Relaxed structures from a DFT study of Al at the Σ9 (221)[1-10] symmetric tilt grain boundary in fcc Rh

They can include metastable forms and reference structures, such as a clean host or a free molecule. Learned potentials proposed many of the starting structures, and made any amorphous part.

A slab (AlRh151, net moment 5.6 μB), relaxed in r2SCAN with the first 24 atoms held:
152
Lattice="5.3749 8.0623 0 -5.3749 8.0623 0 0 0 36.47" pbc="T T F"
Rh -0.674 2.498 16.539
Rh -3.361 10.56 16.539
Rh -0.673 10.56 16.539
Rh 2.014 10.56 16.539
Rh -4.705 8.234 17.149
Rh -2.017 8.234 17.149
Rh 0.67 8.234 17.149
Rh 3.358 8.234 17.149
Rh -3.361 6.07 17.683
Rh -0.674 6.07 17.683
Rh 2.014 6.069 17.683
Rh -0.673 14.132 17.683
Rh 0.67 2.067 18.78
Rh -2.017 10.13 18.78
Rh 0.67 10.13 18.78
Rh 3.358 10.13 18.78
Rh -0.674 4.225 19.342
Rh 2.014 4.225 19.342
Rh -0.673 12.287 19.342
Rh 2.014 12.287 19.342
Rh -2.017 6.571 19.915
Rh 0.67 6.571 19.915
Rh 3.358 6.571 19.915
Rh 0.67 14.633 19.915
Rh -3.365 5.971 6.5
Rh -0.677 5.971 6.501
Rh 2.01 5.971 6.501
Rh -0.677 14.033 6.5
Rh -2.021 3.79 7.076
Rh 0.666 3.79 7.076
Rh -2.021 11.852 7.076
Rh 0.666 11.852 7.076
Rh -0.677 1.585 7.682
Rh -3.365 9.647 7.682
Rh -0.677 9.647 7.682
Rh 2.01 9.647 7.682
Rh -4.706 7.411 8.237
Rh -2.019 7.411 8.237
Rh 0.669 7.412 8.237
Rh 3.356 7.412 8.237
Rh -3.36 5.15 8.933
Rh -0.673 5.15 8.934
Rh 2.014 5.15 8.933
Rh -0.673 13.212 8.934
Rh 0.671 2.882 9.569
Rh -2.016 10.944 9.569
Rh 0.671 10.944 9.569
Rh 3.359 10.944 9.569
Rh -3.36 8.699 10.166
Rh -0.673 8.699 10.166
Rh 2.015 8.699 10.166
Rh 4.702 8.699 10.166
Rh -2.017 6.474 10.822
Rh 0.67 6.474 10.822
Rh 3.357 6.474 10.822
Rh 0.67 14.536 10.822
Rh -0.675 4.231 11.431
Rh 2.013 4.231 11.431
Rh -0.675 12.294 11.431
Rh 2.012 12.294 11.431
Rh 0.669 2.007 12.081
Rh -2.018 10.069 12.081
Rh 0.669 10.069 12.081
Rh 3.357 10.069 12.081
Rh -3.361 7.854 12.703
Rh -0.674 7.854 12.704
Rh 2.014 7.854 12.703
Rh 4.701 7.854 12.703
Rh -2.018 5.595 13.331
Rh 0.67 5.595 13.331
Rh 3.357 5.595 13.331
Rh 0.67 13.658 13.331
Rh -0.675 3.348 13.989
Rh 2.012 3.348 13.989
Rh -0.675 11.41 13.989
Rh 2.012 11.41 13.989
Rh 0.669 1.122 14.62
Rh -2.019 9.184 14.62
Rh 0.669 9.184 14.62
Rh 3.356 9.184 14.62
Rh -3.362 6.948 15.224
Rh -0.675 6.948 15.224
Rh 2.013 6.948 15.224
Rh -0.675 15.011 15.224
Rh -2.019 4.691 15.861
Rh 0.669 4.691 15.861
Rh -2.018 12.753 15.861
Rh 0.668 12.753 15.861
Rh -3.364 8.751 20.601
Rh -0.675 8.752 20.606
Rh 2.014 8.751 20.601
Rh 4.7 8.754 20.61
Rh 0.669 2.946 21.248
Rh 3.356 11.008 21.248
Rh -2.023 11.002 21.254
Rh 0.674 11.001 21.254
Rh -3.363 5.19 21.85
Rh -0.675 5.189 21.848
Rh 2.014 5.19 21.85
Rh -0.674 13.249 21.836
Rh -4.708 7.412 22.483
Rh -2.019 7.412 22.48
Rh 0.67 7.412 22.48
Rh 3.359 7.412 22.483
Rh -0.674 1.591 23.141
Rh -3.358 9.659 23.131
Rh -0.673 9.659 23.142
Rh 2.012 9.659 23.131
Rh -2.02 3.855 23.766
Rh 0.673 3.854 23.765
Rh -2.013 11.922 23.768
Rh 0.668 11.921 23.767
Rh -3.37 6.073 24.389
Rh -0.674 6.071 24.389
Rh 2.021 6.073 24.389
Rh -0.674 14.143 24.4
Rh -4.705 8.295 25.045
Rh -2.018 8.291 25.039
Rh 0.67 8.29 25.039
Rh 3.356 8.295 25.045
Rh -0.674 2.47 25.646
Rh -3.366 10.526 25.643
Rh -0.673 10.538 25.644
Rh 2.019 10.526 25.642
Rh -2.02 4.7 26.302
Rh 0.673 4.699 26.303
Rh -2.011 12.775 26.301
Rh 0.665 12.773 26.302
Rh -3.369 6.945 26.905
Rh -0.672 6.946 26.9
Rh 2.025 6.943 26.904
Al -0.672 15.005 26.936
Rh 0.666 1.138 27.535
Rh -2.016 9.224 27.528
Rh 0.672 9.222 27.528
Rh 3.364 9.203 27.535
Rh -0.674 3.417 28.225
Rh 2.023 3.428 28.227
Rh -0.674 11.488 28.226
Rh 2.004 11.489 28.229
Rh -2.021 5.655 28.786
Rh 0.67 5.654 28.785
Rh 3.364 5.657 28.78
Rh 0.662 13.718 28.779
Rh -3.367 7.86 29.388
Rh -0.675 7.858 29.383
Rh 2.017 7.86 29.387
Rh 4.7 7.855 29.357
Rh 0.677 1.991 29.958
Rh -2.019 10.039 29.96
Rh 0.666 10.039 29.96
Rh 3.347 10.052 29.958

A slab (Rh152, net moment 6.9 μB), relaxed in r2SCAN with the first 24 atoms held:
152
Lattice="5.3749 8.0623 0 -5.3749 8.0623 0 0 0 36.47" pbc="T T F"
Rh -0.674 2.498 16.539
Rh -3.361 10.56 16.539
Rh -0.673 10.56 16.539
Rh 2.014 10.56 16.539
Rh -4.705 8.234 17.149
Rh -2.017 8.234 17.149
Rh 0.67 8.234 17.149
Rh 3.358 8.234 17.149
Rh -3.361 6.07 17.683
Rh -0.674 6.07 17.683
Rh 2.014 6.069 17.683
Rh -0.673 14.132 17.683
Rh 0.67 2.067 18.78
Rh -2.017 10.13 18.78
Rh 0.67 10.13 18.78
Rh 3.358 10.13 18.78
Rh -0.674 4.225 19.342
Rh 2.014 4.225 19.342
Rh -0.673 12.287 19.342
Rh 2.014 12.287 19.342
Rh -2.017 6.571 19.915
Rh 0.67 6.571 19.915
Rh 3.358 6.571 19.915
Rh 0.67 14.633 19.915
Rh -3.365 5.97 6.5
Rh -0.677 5.97 6.5
Rh 2.01 5.971 6.5
Rh -0.677 14.033 6.5
Rh -2.021 3.789 7.074
Rh 0.666 3.789 7.074
Rh -2.021 11.852 7.074
Rh 0.666 11.852 7.074
Rh -0.677 1.584 7.681
Rh -3.365 9.646 7.681
Rh -0.677 9.646 7.681
Rh 2.01 9.646 7.681
Rh -4.706 7.411 8.236
Rh -2.019 7.411 8.236
Rh 0.668 7.411 8.236
Rh 3.356 7.411 8.236
Rh -3.361 5.149 8.933
Rh -0.673 5.149 8.933
Rh 2.014 5.149 8.933
Rh -0.673 13.212 8.933
Rh 0.671 2.881 9.568
Rh -2.016 10.943 9.568
Rh 0.671 10.943 9.568
Rh 3.359 10.943 9.568
Rh -3.36 8.699 10.165
Rh -0.673 8.699 10.165
Rh 2.014 8.699 10.165
Rh 4.702 8.699 10.165
Rh -2.017 6.473 10.822
Rh 0.67 6.473 10.822
Rh 3.357 6.473 10.822
Rh 0.67 14.536 10.822
Rh -0.675 4.231 11.431
Rh 2.013 4.231 11.431
Rh -0.675 12.293 11.431
Rh 2.012 12.293 11.431
Rh 0.669 2.006 12.081
Rh -2.018 10.069 12.081
Rh 0.669 10.069 12.081
Rh 3.357 10.069 12.081
Rh -3.361 7.853 12.703
Rh -0.674 7.853 12.703
Rh 2.014 7.853 12.703
Rh 4.701 7.853 12.703
Rh -2.018 5.595 13.33
Rh 0.67 5.595 13.33
Rh 3.357 5.595 13.33
Rh 0.67 13.657 13.33
Rh -0.675 3.347 13.988
Rh 2.012 3.347 13.988
Rh -0.675 11.409 13.988
Rh 2.012 11.409 13.988
Rh 0.669 1.122 14.62
Rh -2.019 9.184 14.62
Rh 0.669 9.184 14.62
Rh 3.356 9.184 14.62
Rh -3.362 6.948 15.224
Rh -0.675 6.948 15.224
Rh 2.012 6.948 15.224
Rh -0.675 15.01 15.224
Rh -2.019 4.691 15.861
Rh 0.669 4.691 15.861
Rh -2.019 12.753 15.861
Rh 0.669 12.753 15.861
Rh -3.362 8.754 20.608
Rh -0.675 8.754 20.608
Rh 2.012 8.754 20.608
Rh 4.7 8.754 20.608
Rh 0.669 2.944 21.251
Rh -2.019 11.006 21.251
Rh 0.669 11.006 21.252
Rh 3.356 11.006 21.252
Rh -3.362 5.188 21.848
Rh -0.675 5.188 21.848
Rh 2.013 5.188 21.848
Rh -0.675 13.25 21.849
Rh -4.706 7.41 22.48
Rh -2.019 7.41 22.48
Rh 0.668 7.41 22.48
Rh 3.356 7.41 22.48
Rh -0.674 1.592 23.142
Rh -3.361 9.654 23.142
Rh -0.674 9.654 23.142
Rh 2.013 9.654 23.142
Rh -2.017 3.854 23.766
Rh 0.67 3.854 23.766
Rh -2.017 11.916 23.766
Rh 0.67 11.916 23.766
Rh -3.362 6.069 24.388
Rh -0.675 6.069 24.388
Rh 2.013 6.069 24.388
Rh -0.675 14.131 24.388
Rh -4.706 8.292 25.041
Rh -2.019 8.292 25.041
Rh 0.669 8.292 25.041
Rh 3.356 8.292 25.041
Rh -0.674 2.473 25.647
Rh -3.361 10.536 25.648
Rh -0.674 10.536 25.648
Rh 2.014 10.536 25.647
Rh -2.017 4.699 26.303
Rh 0.67 4.699 26.304
Rh -2.017 12.761 26.304
Rh 0.671 12.761 26.304
Rh -3.36 6.943 26.903
Rh -0.673 6.943 26.903
Rh 2.015 6.942 26.903
Rh -0.673 15.004 26.903
Rh 0.67 1.149 27.537
Rh -2.017 9.212 27.538
Rh 0.671 9.211 27.537
Rh 3.358 9.211 27.537
Rh -0.676 3.41 28.233
Rh 2.012 3.41 28.233
Rh -0.675 11.473 28.233
Rh 2.012 11.473 28.233
Rh -2.021 5.645 28.789
Rh 0.666 5.645 28.79
Rh 3.354 5.645 28.79
Rh 0.666 13.707 28.79
Rh -3.365 7.852 29.395
Rh -0.677 7.852 29.395
Rh 2.01 7.852 29.395
Rh 4.697 7.852 29.395
Rh 0.666 1.971 29.97
Rh -2.021 10.034 29.971
Rh 0.666 10.033 29.97
Rh 3.354 10.033 29.97
